Relaxed structures from a DFT study of randomly placed Al atoms on Ca sites in Al2Ca (Fd-3m); 5.9 per 100 lattice sites, or 18% of the Ca sites

They can include metastable forms, forms that only their symmetry keeps from distorting, and reference structures, such as a clean host or a free molecule. Many lattices were held, and may come from another functional. Learned potentials proposed many of the starting structures, and made any amorphous part.

A periodic cell (148 Al and 56 Ca atoms), relaxed in PBEsol with the lattice free:
204
Lattice="3.9387 -11.7881 7.8627 -11.8009 -7.8669 -3.9513 7.8679 -7.888 -15.7648" pbc="T T T"
Al -2.974 -14.78 -18.713
Al -1.044 -14.755 -16.726
Al 2.9 -10.831 -16.711
Al -3.862 -15.75 -15.638
Al 0.07 -11.657 -15.581
Al -2.973 -18.67 -14.778
Al -1.005 -16.703 -14.777
Al 0.962 -14.743 -14.76
Al 2.92 -12.801 -14.76
Al 4.86 -10.847 -14.761
Al 6.846 -8.896 -14.761
Al -4.901 -12.789 -14.748
Al 1.916 -10.03 -13.981
Ca -1.976 -21.66 -13.81
Ca 5.88 -13.787 -13.797
Ca -1.945 -13.733 -13.829
Ca 2.022 -17.76 -13.737
Al 0.961 -12.737 -12.855
Al 1.008 -20.667 -12.824
Al -0.962 -18.681 -12.804
Al 4.907 -16.753 -12.795
Al -2.945 -16.694 -12.831
Al 2.938 -14.759 -12.793
Al -4.899 -14.749 -12.811
Al -6.9 -12.767 -12.777
Al 8.843 -12.795 -12.802
Al -0.973 -10.821 -12.83
Al 6.833 -10.83 -12.792
Al 4.889 -8.883 -12.771
Ca 0.005 -23.621 -11.817
Ca -3.925 -19.686 -11.836
Ca 7.846 -15.757 -11.826
Ca 0.063 -15.699 -11.806
Ca -4.011 -11.851 -11.774
Ca 3.818 -11.828 -11.822
Al 3.937 -19.625 -11.725
Al 2.93 -24.588 -10.84
Al 4.904 -22.614 -10.828
Al -0.973 -20.666 -10.842
Al 1.018 -18.702 -10.85
Al -4.911 -16.667 -10.835
Al 2.952 -16.712 -10.827
Al 4.862 -14.765 -10.82
Al -2.937 -14.731 -10.841
Al -0.964 -12.775 -10.843
Al 6.854 -12.792 -10.829
Al -6.934 -10.771 -10.836
Al 0.984 -10.838 -10.841
Al 2.958 -8.875 -10.809
Al 4.934 -6.887 -10.784
Ca -1.968 -17.666 -9.87
Ca -1.933 -9.859 -9.862
Ca 5.922 -9.793 -9.87
Ca 2.065 -21.65 -9.85
Ca 5.806 -17.68 -9.824
Al 2.028 -13.871 -9.761
Al -5.996 -13.805 -9.793
Al 0.998 -24.598 -8.858
Al -0.967 -22.622 -8.864
Al 4.912 -20.665 -8.864
Al -2.956 -20.649 -8.878
Al -4.923 -18.672 -8.889
Al 2.963 -18.707 -8.903
Al 10.801 -18.721 -8.864
Al 8.829 -16.751 -8.866
Al 1.029 -16.688 -8.906
Al 6.844 -14.786 -8.871
Al -0.924 -14.727 -8.897
Al 4.863 -12.796 -8.888
Al -4.91 -10.854 -8.872
Al 2.945 -10.832 -8.868
Al 1.012 -8.886 -8.859
Al -0.968 -6.895 -8.89
Al -2.894 -12.793 -8.845
Al 3.762 -15.567 -8.149
Ca -7.851 -11.774 -7.969
Ca 0.017 -19.677 -7.908
Ca -3.887 -15.633 -7.889
Ca 0.056 -11.857 -7.878
Ca -3.932 -7.874 -7.899
Ca 7.798 -19.732 -7.83
Ca 3.958 -7.865 -7.796
Al -0.941 -16.674 -6.958
Al 1.035 -14.733 -6.973
Al 2.93 -12.785 -6.96
Al 1.001 -22.622 -6.914
Al 2.978 -20.666 -6.935
Al 4.932 -18.694 -6.913
Al -2.934 -18.644 -6.926
Al 6.892 -16.756 -6.889
Al 8.844 -14.776 -6.894
Al -6.834 -14.726 -6.942
Al -4.851 -12.791 -6.909
Al -2.895 -10.871 -6.898
Al 4.904 -10.789 -6.909
Al -8.841 -8.879 -6.939
Al -0.945 -8.884 -6.918
Al 1.03 -6.905 -6.894
Al 2.966 -4.906 -6.879
Ca 2.071 -17.603 -6.017
Ca 5.809 -13.836 -6.01
Al 1.937 -9.889 -5.995
Ca -5.827 -17.744 -5.903
Al -1.919 -13.696 -5.907
Ca -5.799 -9.93 -5.853
Ca -1.93 -5.915 -5.935
Ca -2.042 -21.528 -5.836
Ca 9.884 -17.793 -5.832
Al 0.99 -20.645 -4.966
Al -0.95 -18.642 -4.993
Al -2.919 -16.684 -4.986
Al -4.857 -14.712 -4.972
Al 2.939 -14.728 -4.967
Al -6.86 -12.775 -4.962
Al 0.968 -12.789 -4.991
Al -0.958 -10.86 -4.981
Al -8.836 -10.818 -4.952
Al 6.92 -18.693 -4.899
Al 4.952 -16.739 -4.94
Al -10.821 -8.87 -4.942
Al -2.932 -8.892 -4.946
Al 4.946 -8.817 -4.934
Al -4.918 -6.91 -4.931
Al 2.991 -6.877 -4.947
Al 1.007 -4.922 -4.938
Al -3.642 -12.012 -4.221
Ca 4.004 -19.719 -4.062
Ca -7.839 -15.724 -3.961
Ca -0.042 -15.7 -4.03
Ca 3.886 -11.747 -4.031
Ca 0.047 -7.94 -4.01
Ca 7.882 -15.713 -3.949
Ca -7.88 -7.858 -3.922
Al -4.161 -19.815 -3.835
Al -0.976 -20.657 -2.978
Al 1 -18.67 -3.014
Al -4.892 -16.726 -3.006
Al 2.967 -16.713 -3.001
Al -2.947 -14.749 -3.016
Al 4.922 -14.732 -2.993
Al -8.85 -12.769 -2.977
Al -1.014 -12.804 -3.032
Al 6.882 -12.763 -2.968
Al -6.904 -10.785 -2.955
Al 0.974 -10.829 -3.017
Al 2.98 -8.846 -3.003
Al -2.97 -6.915 -2.972
Al -0.98 -4.942 -2.966
Al 0.995 -2.972 -2.979
Al -4.939 -8.855 -2.944
Ca -2.025 -17.785 -2.092
Ca -5.817 -13.682 -2.094
Ca -2.031 -9.922 -2.085
Ca 5.912 -17.719 -1.958
Ca 1.966 -13.754 -2.015
Ca 1.979 -5.91 -2.015
Ca -9.932 -9.784 -1.925
Ca -5.981 -5.829 -1.879
Al -4.904 -18.742 -1.062
Al -2.942 -20.669 -1.022
Al -6.861 -16.726 -1.028
Al 0.983 -16.715 -1.032
Al -0.993 -14.754 -1.033
Al -8.845 -14.74 -1.017
Al 6.876 -14.688 -0.967
Al -2.958 -12.779 -1.021
Al 4.929 -12.769 -1.01
Al -4.936 -10.803 -0.984
Al 2.964 -10.826 -1.034
Al 0.969 -8.857 -1.037
Al -6.922 -8.825 -0.963
Al -0.994 -6.911 -1.01
Al -2.977 -4.939 -0.982
Ca -3.935 -15.727 -0.027
Ca 3.993 -15.652 0.025
Ca -7.869 -11.778 -0.013
Ca -0.028 -11.801 -0.017
Ca -3.959 -7.889 -0.005
Ca -0.008 -3.941 0.012
Al 4.957 -10.855 0.946
Al -2.945 -18.704 0.957
Al -0.994 -16.719 0.951
Al -6.883 -14.743 0.96
Al 0.989 -14.749 0.962
Al -4.912 -12.778 0.967
Al 2.957 -12.773 0.953
Al -2.965 -10.823 0.972
Al -0.989 -8.863 0.961
Al 0.99 -6.892 0.967
Ca -5.912 -17.725 1.918
Al 6.06 -13.672 1.881
Ca 1.983 -9.837 1.939
Ca -2.013 -13.711 2.01
Al 2.957 -14.763 2.927
Al 0.979 -12.783 2.946
Al -2.963 -16.705 2.952
Al -4.921 -14.725 2.958
Al -1.016 -10.809 2.964
Ca 3.989 -11.872 3.85
Ca -0.031 -15.741 3.929
Al -1.017 -12.764 4.935
Al 0.965 -10.826 4.925
Al 2.943 -8.874 4.908
Ca 1.973 -13.779 5.887

A periodic cell (148 Al and 56 Ca atoms), relaxed in PBEsol with the lattice free:
204
Lattice="7.8747 -11.8052 3.9784 -15.7425 -3.9528 3.9113 -0.0383 -7.8335 -15.7268" pbc="T T T"
Al -0.987 -8.852 -14.691
Ca -5.832 -9.738 -13.867
Al 2.91 -14.743 -12.754
Al 0.935 -12.786 -12.751
Al -8.852 -10.792 -12.792
Al -2.934 -8.849 -12.767
Al -0.984 -10.807 -12.728
Ca -0.005 -15.746 -11.923
Ca -11.771 -11.852 -11.854
Ca -3.91 -11.807 -11.833
Ca 0.078 -7.754 -11.68
Al 0.982 -18.646 -10.846
Al -4.955 -16.685 -10.818
Al 2.917 -16.702 -10.822
Al -10.876 -14.751 -10.837
Al -2.957 -14.723 -10.823
Al 4.873 -14.713 -10.781
Al -8.875 -12.752 -10.824
Al -1.005 -12.78 -10.805
Al -6.893 -10.793 -10.817
Al -4.921 -8.818 -10.837
Al -2.949 -6.846 -10.819
Al 0.983 -10.783 -10.75
Ca 5.81 -17.76 -9.854
Ca -9.91 -17.69 -9.84
Ca -1.987 -17.658 -9.841
Ca -13.803 -13.789 -9.822
Ca -5.954 -13.699 -9.793
Ca 1.905 -13.74 -9.807
Ca -9.825 -9.854 -9.812
Ca -1.961 -9.827 -9.8
Al 0.964 -16.69 -8.854
Al -12.803 -10.811 -8.852
Al -6.903 -8.828 -8.864
Al -2.962 -20.636 -8.824
Al -4.942 -18.666 -8.832
Al 2.942 -18.659 -8.836
Al -6.92 -16.669 -8.845
Al -8.877 -14.702 -8.845
Al -1.018 -14.728 -8.839
Al -10.835 -12.761 -8.842
Al -2.972 -12.773 -8.839
Al -4.939 -10.798 -8.847
Al 2.936 -10.735 -8.762
Al 0.997 -8.823 -8.775
Al -0.984 -6.867 -8.808
Ca -7.917 -19.651 -7.858
Al -7.86 -11.725 -7.949
Ca -3.948 -7.832 -7.863
Ca 0.002 -19.652 -7.848
Ca -11.808 -15.699 -7.82
Ca -3.934 -15.68 -7.813
Ca 3.911 -15.682 -7.824
Ca -0.076 -11.834 -7.719
Al -8.875 -16.68 -6.872
Al -1.022 -16.675 -6.858
Al -6.903 -14.7 -6.869
Al -4.912 -12.767 -6.852
Al -10.849 -10.806 -6.852
Al -2.965 -10.812 -6.851
Al -8.87 -8.859 -6.896
Al -6.909 -6.858 -6.904
Al 1.043 -6.871 -6.899
Al -6.916 -22.626 -6.836
Al -4.936 -20.65 -6.848
Al -2.97 -18.665 -6.847
Al 6.856 -16.679 -6.846
Al 0.94 -14.704 -6.845
Al -12.787 -12.727 -6.81
Al 2.919 -12.704 -6.798
Al -0.983 -8.844 -6.838
Ca -5.947 -9.867 -5.951
Ca -5.921 -17.695 -5.867
Ca 1.949 -17.647 -5.87
Ca -9.846 -13.635 -5.905
Al -2.091 -13.842 -5.82
Ca 5.83 -13.706 -5.786
Ca 1.929 -9.741 -5.786
Ca -1.886 -5.991 -5.8
Al -13.484 -10.018 -5.615
Al -6.932 -20.637 -4.903
Al -8.895 -18.665 -4.902
Al -1.008 -18.669 -4.887
Al -10.868 -16.672 -4.866
Al -2.971 -16.701 -4.9
Al -4.923 -14.732 -4.9
Al -6.897 -12.765 -4.913
Al -8.873 -10.803 -4.936
Al -10.841 -8.873 -4.92
Al -2.962 -8.85 -4.877
Al -4.924 -6.862 -4.92
Al 1.003 -4.911 -4.926
Al -1.004 -2.968 -4.896
Al 4.926 -16.681 -4.845
Al 2.931 -14.691 -4.839
Al 0.993 -12.709 -4.828
Al -0.987 -10.743 -4.806
Ca -0.054 -15.638 -3.954
Ca -15.688 -7.951 -4.005
Ca -7.876 -7.856 -3.967
Ca -7.926 -15.694 -3.915
Al -11.898 -11.785 -3.889
Ca -3.852 -11.782 -3.923
Al 3.808 -11.782 -3.908
Ca -3.947 -3.91 -3.947
Ca -4.02 -19.754 -3.818
Al -0.266 -8.147 -3.607
Al -8.892 -12.769 -2.957
Al -6.886 -10.813 -2.966
Al -12.773 -8.876 -2.97
Al -4.904 -8.854 -2.959
Al -10.819 -6.885 -2.956
Al -8.863 -4.893 -2.956
Al -6.927 -18.687 -2.945
Al -4.944 -16.736 -2.922
Al 2.941 -16.692 -2.913
Al -10.868 -14.701 -2.916
Al -2.948 -14.719 -2.949
Al 4.899 -14.739 -2.884
Al -0.989 -12.7 -2.892
Al 0.964 -10.78 -2.877
Al 2.92 -8.869 -2.934
Al -2.954 -6.915 -2.946
Al -1.009 -4.93 -2.932
Ca -5.89 -13.776 -1.956
Ca -9.865 -9.852 -2.015
Ca 1.867 -5.978 -2.02
Ca -1.987 -17.674 -1.948
Ca 1.922 -13.665 -1.913
Ca -5.906 -5.92 -1.948
Al -1.829 -9.912 -1.849
Ca -2.056 -1.903 -1.834
Al -4.932 -18.712 -0.958
Al -6.934 -16.752 -0.951
Al 0.979 -16.687 -0.954
Al -8.902 -14.756 -0.961
Al -0.988 -14.705 -0.975
Al -10.874 -12.805 -0.998
Al -2.942 -12.751 -0.988
Al -12.79 -10.832 -1.021
Al -4.891 -10.814 -0.988
Al -6.87 -8.859 -0.989
Al 0.945 -8.872 -0.98
Al -8.856 -6.89 -0.968
Al -1.004 -6.942 -1.008
Al -10.822 -4.926 -0.979
Al -2.957 -4.937 -0.973
Al -4.929 -2.957 -0.993
Al 4.876 -12.787 -0.935
Al 2.88 -10.835 -0.917
Al -0.078 -11.612 -0.189
Ca -3.948 -15.729 0.022
Ca -7.912 -11.836 -0.012
Ca -11.772 -7.868 0.036
Ca -3.838 -7.886 -0.025
Ca -7.917 -3.977 0.033
Ca 3.847 -7.973 0.075
Ca -0.07 -4.01 0.059
Al -2.908 -10.812 0.942
Al -0.969 -8.899 0.919
Al -8.882 -16.745 1.022
Al -6.921 -14.771 1.001
Al 0.976 -14.741 1.018
Al -4.918 -12.773 0.983
Al 2.899 -12.768 1.035
Al -10.868 -10.844 0.987
Al -8.872 -8.853 0.988
Al -14.76 -6.922 0.995
Al -6.894 -6.89 0.986
Al 0.951 -6.917 0.965
Al 2.921 -4.969 0.993
Al -12.767 -4.947 0.988
Al -4.908 -4.93 0.987
Al -2.911 -3.008 1.035
Al 4.86 -10.837 1.055
Al 1.683 -10.09 1.685
Ca -9.928 -13.852 1.94
Ca -1.916 -13.701 1.917
Al -9.865 -5.958 1.94
Ca -5.888 -17.71 2.011
Ca -5.904 -9.821 1.954
Al -2.003 -5.941 1.987
Al 1.004 -12.768 2.947
Al -8.893 -10.845 2.945
Al -0.932 -10.824 2.887
Al -10.852 -8.884 2.939
Al -2.915 -8.831 2.905
Al -12.803 -6.933 2.938
Al -4.895 -6.883 2.928
Al -14.769 -4.963 2.947
Al -6.862 -4.922 2.946
Al -4.917 -14.762 2.974
Al -6.906 -12.796 2.957
Al 6.882 -10.832 3.004
Al 4.887 -8.884 2.986
Al 3.586 -11.496 3.624
Ca -3.928 -11.809 3.939
Ca -7.932 -7.826 3.896
Ca -7.919 -15.775 3.967
Al -2.929 -14.779 4.936
Al -8.887 -12.821 4.927
Al -0.948 -12.793 4.914
Al -6.9 -10.822 4.917
Ca -5.883 -13.8 5.927

A periodic cell (148 Al and 56 Ca atoms), relaxed in PBEsol with the lattice free:
204
Lattice="0.0394 15.7593 -0.016 3.9388 -3.9139 -15.7328 -15.7492 -3.9752 -3.9164" pbc="T T T"
Al -10.848 -6.901 -18.68
Al -8.878 -4.909 -18.697
Al -10.791 0.95 -18.699
Al -8.835 2.957 -18.698
Ca -5.977 -5.835 -17.668
Ca -9.786 -2.028 -17.69
Ca -5.883 1.995 -17.722
Ca -9.817 5.891 -17.728
Al -10.83 -4.945 -16.723
Al -2.962 -4.91 -16.713
Al -4.955 -2.937 -16.693
Al -6.891 -0.996 -16.69
Al -8.843 0.96 -16.707
Al -0.955 0.987 -16.678
Al -10.8 2.926 -16.703
Al -2.907 2.968 -16.689
Al -4.877 4.942 -16.702
Al -6.861 6.915 -16.706
Al -8.834 8.878 -16.726
Al -0.935 8.867 -16.75
Al -7.812 -3.907 -15.682
Ca -0.019 -3.939 -15.696
Ca -11.795 -0.046 -15.719
Ca -3.945 0 -15.688
Ca -7.835 3.923 -15.696
Ca 0.055 3.886 -15.737
Ca -11.787 7.872 -15.72
Ca -3.906 7.892 -15.733
Al 2.98 2.943 -14.791
Al -8.833 6.89 -14.753
Al -0.93 6.886 -14.766
Al -6.854 8.875 -14.757
Al 1.04 8.865 -14.769
Al 2.986 10.842 -14.762
Al -12.796 -4.936 -14.734
Al -4.963 -4.895 -14.74
Al -10.812 -2.984 -14.746
Al -2.98 -2.939 -14.737
Al -8.859 -1.036 -14.733
Al -0.984 -0.968 -14.711
Al -6.87 0.969 -14.717
Al 1.005 0.986 -14.737
Al -12.766 2.929 -14.713
Al -4.867 2.961 -14.711
Al -10.811 4.902 -14.726
Al -2.907 4.924 -14.723
Ca 2.032 5.914 -13.8
Ca -9.759 9.881 -13.811
Ca -1.929 9.852 -13.776
Ca -6.027 -1.951 -13.722
Ca 1.916 -1.9 -13.729
Ca -9.776 1.875 -13.68
Ca -1.921 1.974 -13.686
Ca -5.816 5.861 -13.702
Al -6.923 -4.905 -12.78
Al -8.887 -2.958 -12.752
Al -10.816 -1.034 -12.755
Al -4.885 1.013 -12.763
Al 2.962 0.999 -12.794
Al -6.846 2.941 -12.77
Al 1.007 2.944 -12.776
Al -8.834 4.89 -12.755
Al -0.97 4.912 -12.764
Al -10.82 6.877 -12.763
Al -2.909 6.877 -12.78
Al -12.784 8.852 -12.769
Al -4.889 8.864 -12.777
Al 2.987 8.872 -12.774
Al 1.022 10.853 -12.763
Al -0.986 -2.926 -12.733
Al -2.93 -0.962 -12.738
Al -12.762 0.943 -12.743
Ca -3.944 -3.912 -11.797
Ca -11.829 3.863 -11.754
Al -3.894 3.87 -11.769
Ca -7.843 7.861 -11.809
Ca 0.03 7.882 -11.806
Ca -11.822 -3.998 -11.735
Al -0.049 0.015 -11.748
Al -8.114 -0.243 -11.621
Al -6.941 -2.904 -10.822
Al 0.999 -2.923 -10.792
Al -12.745 -1.038 -10.785
Al -4.922 -0.964 -10.827
Al -10.809 0.922 -10.799
Al -2.924 1 -10.816
Al -8.843 2.919 -10.807
Al -0.975 2.945 -10.819
Al -6.842 4.898 -10.808
Al 1.001 4.913 -10.81
Al -12.835 6.892 -10.8
Al -4.887 6.88 -10.801
Al -10.837 8.867 -10.807
Al -2.924 8.871 -10.802
Al -8.854 10.856 -10.829
Al -0.938 10.861 -10.792
Al -13.933 9.538 -10.072
Al -9.921 -1.888 -9.947
Ca -5.937 1.937 -9.92
Ca 1.94 1.936 -9.853
Ca -1.846 -1.994 -9.789
Ca -9.877 5.908 -9.814
Ca -1.976 5.882 -9.843
Ca -5.9 9.867 -9.824
Al -13.728 2.061 -9.674
Ca 1.932 9.908 -9.748
Al -4.909 -2.93 -8.859
Al -6.909 -0.962 -8.891
Al -8.867 0.949 -8.877
Al -0.95 0.962 -8.861
Al -10.849 2.914 -8.861
Al -2.929 2.962 -8.875
Al -4.889 4.923 -8.868
Al -8.861 8.878 -8.858
Al -10.831 10.835 -8.851
Al -12.752 -2.955 -8.823
Al 1.024 -1 -8.826
Al -12.826 4.916 -8.826
Al -6.871 6.896 -8.845
Al 1 6.922 -8.82
Al -0.971 8.894 -8.822
Al -2.885 10.85 -8.83
Ca -7.896 11.911 -7.966
Ca -11.811 -0.049 -7.911
Ca -3.908 0.025 -7.895
Ca -7.835 3.94 -7.882
Ca -11.898 7.886 -7.897
Ca 0.089 4.002 -7.832
Ca -3.864 7.951 -7.827
Al -0.05 11.748 -7.716
Al -10.86 -2.941 -6.883
Al -8.878 -0.978 -6.918
Al -0.913 -1.032 -6.9
Al -14.751 0.975 -6.9
Al -6.876 0.986 -6.902
Al 1.033 0.976 -6.877
Al -12.827 2.937 -6.896
Al -4.883 2.969 -6.885
Al -10.865 4.924 -6.88
Al -2.903 4.939 -6.869
Al -8.861 6.894 -6.888
Al -0.945 6.928 -6.855
Al -14.728 8.817 -6.913
Al -6.863 8.882 -6.895
Al 0.973 8.898 -6.873
Al -12.762 10.839 -6.885
Al -4.871 10.854 -6.907
Al -2.855 12.787 -6.921
Al -1.73 9.992 -6.052
Al -13.804 -2.006 -5.986
Al -13.758 5.836 -6.031
Ca -5.9 -1.967 -5.914
Ca -9.869 1.969 -5.923
Ca -1.893 1.992 -5.864
Ca -5.86 5.922 -5.869
Ca -9.83 9.86 -5.924
Al -14.758 2.909 -4.956
Al -0.907 12.76 -4.987
Al -8.878 -2.94 -4.934
Al -10.848 -0.976 -4.936
Al -2.9 -1.006 -4.939
Al -12.811 0.96 -4.947
Al -4.88 0.984 -4.926
Al -6.856 2.956 -4.917
Al 1.053 2.954 -4.89
Al -8.858 4.925 -4.935
Al -0.915 4.97 -4.889
Al -10.841 6.894 -4.942
Al -2.897 6.903 -4.889
Al -12.77 8.843 -4.94
Al -4.864 8.859 -4.924
Al -14.734 10.804 -4.948
Al -6.851 10.85 -4.947
Al 0.98 10.824 -4.942
Ca 0.117 -0.05 -3.994
Ca -11.834 3.977 -3.955
Ca -15.654 7.761 -3.988
Ca 0.006 7.905 -3.976
Ca -3.834 11.755 -4.032
Ca -11.83 11.878 -3.964
Ca -7.859 0.012 -3.924
Ca -3.843 3.992 -3.851
Ca -7.851 7.885 -3.93
Al -4.891 -1.008 -2.952
Al -10.833 0.983 -2.951
Al -8.851 2.953 -2.953
Al -2.891 8.812 -2.962
Al -10.805 8.865 -2.954
Al -8.831 10.84 -2.958
Al -0.926 10.787 -2.997
Al -6.86 12.806 -2.968
Al -2.9 0.983 -2.946
Al -0.896 2.947 -2.934
Al -6.859 4.916 -2.936
Al -4.877 6.882 -2.923
Ca -5.865 1.97 -1.97
Ca -5.833 9.838 -1.998
Ca -1.898 13.766 -2
Al -1.803 6.021 -1.942
Al -0.955 0.986 -1.001
Al -2.925 2.948 -0.967
Al -0.925 8.819 -1.037
Al -2.889 10.793 -1.024
Ca 0.01 3.914 -0.061

A periodic cell (136 Al and 68 Ca atoms), relaxed in PBEsol with the lattice free:
204
Lattice="3.9705 -11.9066 7.9349 -11.9104 -7.9417 -3.9739 7.9507 -7.9548 -15.9005" pbc="T T T"
Al -2.968 -14.902 -18.882
Al -0.982 -14.902 -16.896
Al 2.989 -10.932 -16.894
Ca -3.962 -15.894 -15.901
Ca 0.008 -11.924 -15.899
Al -2.969 -18.87 -14.912
Al -0.984 -16.887 -14.91
Al 1.002 -14.9 -14.91
Al -4.956 -12.915 -14.905
Al 2.987 -12.917 -14.908
Al 4.972 -10.931 -14.909
Al 6.957 -8.947 -14.907
Ca -1.975 -21.849 -13.92
Ca 1.996 -17.879 -13.919
Ca -1.976 -13.908 -13.914
Ca 5.966 -13.909 -13.918
Ca 1.994 -9.938 -13.913
Al 1.003 -20.854 -12.928
Al -0.983 -18.87 -12.926
Al -2.969 -16.883 -12.923
Al 4.973 -16.885 -12.926
Al -4.955 -14.899 -12.921
Al 2.988 -14.9 -12.925
Al -6.941 -12.912 -12.918
Al 1.001 -12.913 -12.922
Al 8.944 -12.915 -12.925
Al -0.984 -10.929 -12.92
Al 6.958 -10.93 -12.923
Al 4.972 -8.944 -12.92
Ca 0.009 -23.833 -11.936
Ca 3.98 -19.863 -11.934
Ca 0.008 -15.892 -11.93
Ca 7.95 -15.893 -11.933
Ca -3.965 -11.921 -11.925
Ca 3.978 -11.922 -11.928
Al 2.988 -24.825 -10.944
Al 4.973 -22.839 -10.945
Al -0.985 -20.854 -10.94
Al 1.001 -18.868 -10.941
Al -4.957 -16.883 -10.935
Al 2.986 -16.885 -10.939
Al -2.972 -14.897 -10.936
Al 4.971 -14.898 -10.939
Al -0.986 -12.913 -10.934
Al 6.956 -12.915 -10.937
Al -6.944 -10.926 -10.931
Al 0.999 -10.927 -10.934
Al 2.984 -8.944 -10.932
Al 4.969 -6.957 -10.933
Ca 1.995 -21.847 -9.949
Ca -1.977 -17.876 -9.945
Ca 5.965 -17.877 -9.948
Ca -5.949 -13.904 -9.94
Ca 1.993 -13.906 -9.943
Ca -1.979 -9.935 -9.939
Ca 5.964 -9.936 -9.942
Al 1.002 -24.822 -8.958
Al -0.984 -22.838 -8.956
Al -2.97 -20.851 -8.953
Al 4.973 -20.852 -8.957
Al -4.956 -18.866 -8.951
Al 2.987 -18.868 -8.955
Al 10.93 -18.869 -8.958
Al 1 -16.881 -8.952
Al 8.943 -16.883 -8.955
Al -0.985 -14.897 -8.95
Al 6.957 -14.898 -8.953
Al 4.971 -12.911 -8.951
Al -2.972 -12.91 -8.947
Al -4.957 -10.925 -8.945
Al 2.985 -10.927 -8.949
Al 0.999 -8.94 -8.946
Al -0.987 -6.955 -8.944
Ca 0.007 -19.859 -7.96
Ca 7.949 -19.861 -7.963
Ca -3.965 -15.888 -7.955
Ca 3.977 -15.89 -7.959
Ca -7.937 -11.917 -7.951
Ca 0.005 -11.918 -7.954
Ca 7.947 -11.92 -7.957
Ca 3.975 -7.949 -7.953
Ca -3.967 -7.947 -7.949
Al 1 -22.836 -6.971
Al 2.985 -20.852 -6.969
Al -2.972 -18.865 -6.966
Al 4.97 -18.866 -6.969
Al -0.987 -16.881 -6.964
Al 6.955 -16.883 -6.967
Al -6.944 -14.893 -6.962
Al 0.998 -14.895 -6.965
Al 8.941 -14.896 -6.968
Al -4.959 -12.909 -6.959
Al 2.983 -12.911 -6.963
Al -2.974 -10.923 -6.96
Al 4.968 -10.925 -6.963
Al -8.931 -8.938 -6.955
Al -0.989 -8.94 -6.958
Al 0.996 -6.954 -6.959
Al 2.982 -4.97 -6.957
Ca -1.978 -21.843 -5.975
Ca -5.95 -17.872 -5.97
Ca 1.992 -17.874 -5.973
Ca 9.935 -17.875 -5.977
Ca -1.98 -13.902 -5.969
Ca 5.963 -13.904 -5.972
Ca -5.952 -9.931 -5.964
Ca 1.991 -9.932 -5.967
Ca -1.981 -5.961 -5.963
Al 1 -20.849 -4.982
Al -0.986 -18.864 -4.98
Al 6.956 -18.866 -4.984
Al -2.973 -16.877 -4.977
Al 4.97 -16.879 -4.981
Al -4.958 -14.893 -4.976
Al 2.984 -14.894 -4.979
Al -6.944 -12.906 -4.973
Al 0.998 -12.908 -4.976
Al -8.93 -10.921 -4.971
Al -0.988 -10.923 -4.974
Al -10.916 -8.934 -4.968
Al -2.974 -8.936 -4.971
Al 4.968 -8.938 -4.975
Al -4.96 -6.951 -4.97
Al 2.983 -6.953 -4.973
Al 0.996 -4.966 -4.97
Ca -3.966 -19.856 -3.985
Ca 3.976 -19.857 -3.989
Ca 0.004 -15.886 -3.984
Ca 7.947 -15.888 -3.987
Ca -3.968 -11.914 -3.979
Ca 3.975 -11.916 -3.983
Ca -7.94 -7.943 -3.975
Ca 0.003 -7.945 -3.978
Al -0.988 -20.849 -2.994
Al 0.997 -18.862 -2.995
Al -4.96 -16.877 -2.99
Al 2.982 -16.879 -2.993
Al -2.975 -14.891 -2.99
Al 4.968 -14.893 -2.994
Al -8.932 -12.905 -2.985
Al -0.99 -12.907 -2.988
Al 6.953 -12.909 -2.991
Al -6.947 -10.919 -2.986
Al 0.996 -10.921 -2.989
Al -4.962 -8.936 -2.984
Al 2.981 -8.938 -2.987
Al -2.976 -6.949 -2.984
Al -0.991 -4.966 -2.982
Al 0.994 -2.98 -2.983
Ca -1.98 -17.87 -1.999
Ca 5.962 -17.872 -2.002
Ca -5.952 -13.898 -1.994
Ca 1.99 -13.9 -1.998
Ca -9.924 -9.926 -1.99
Ca -1.982 -9.928 -1.993
Ca -5.954 -5.957 -1.988
Ca 1.988 -5.959 -1.992
Al -2.973 -20.845 -1.008
Al -4.959 -18.86 -1.006
Al -6.945 -16.873 -1.003
Al 0.997 -16.875 -1.006
Al -8.931 -14.888 -1.001
Al -0.988 -14.89 -1.005
Al 6.954 -14.892 -1.008
Al -2.975 -12.903 -1.002
Al 4.968 -12.905 -1.005
Al -4.96 -10.919 -1
Al 2.982 -10.921 -1.003
Al -6.947 -8.932 -0.997
Al 0.996 -8.934 -1
Al -0.99 -6.949 -0.999
Al -2.976 -4.962 -0.996
Ca -3.969 -15.882 -0.01
Ca 3.974 -15.884 -0.013
Ca -7.941 -11.91 -0.005
Ca 0.002 -11.912 -0.008
Ca -3.97 -7.941 -0.004
Ca 3.972 -7.942 -0.007
Ca 0 -3.971 -0.002
Al -2.975 -18.858 0.979
Al -0.99 -16.875 0.982
Al -6.947 -14.887 0.984
Al 0.995 -14.889 0.981
Al -4.962 -12.903 0.986
Al 2.98 -12.905 0.983
Al -2.977 -10.917 0.985
Al 4.965 -10.919 0.982
Al -0.992 -8.933 0.988
Al 0.993 -6.947 0.987
Ca -5.953 -17.865 1.975
Ca -1.983 -13.896 1.977
Ca 5.96 -13.898 1.974
Ca 1.988 -9.926 1.978
Al -2.976 -16.871 2.968
Al -4.961 -14.886 2.97
Al 2.981 -14.888 2.967
Al 0.995 -12.901 2.969
Al -0.991 -10.916 2.971
Ca 0.001 -15.88 3.961
Ca 3.972 -11.91 3.963
Al -0.993 -12.901 4.957
Al 0.993 -10.915 4.957
Al 2.978 -8.931 4.959
Ca 1.987 -13.894 5.948
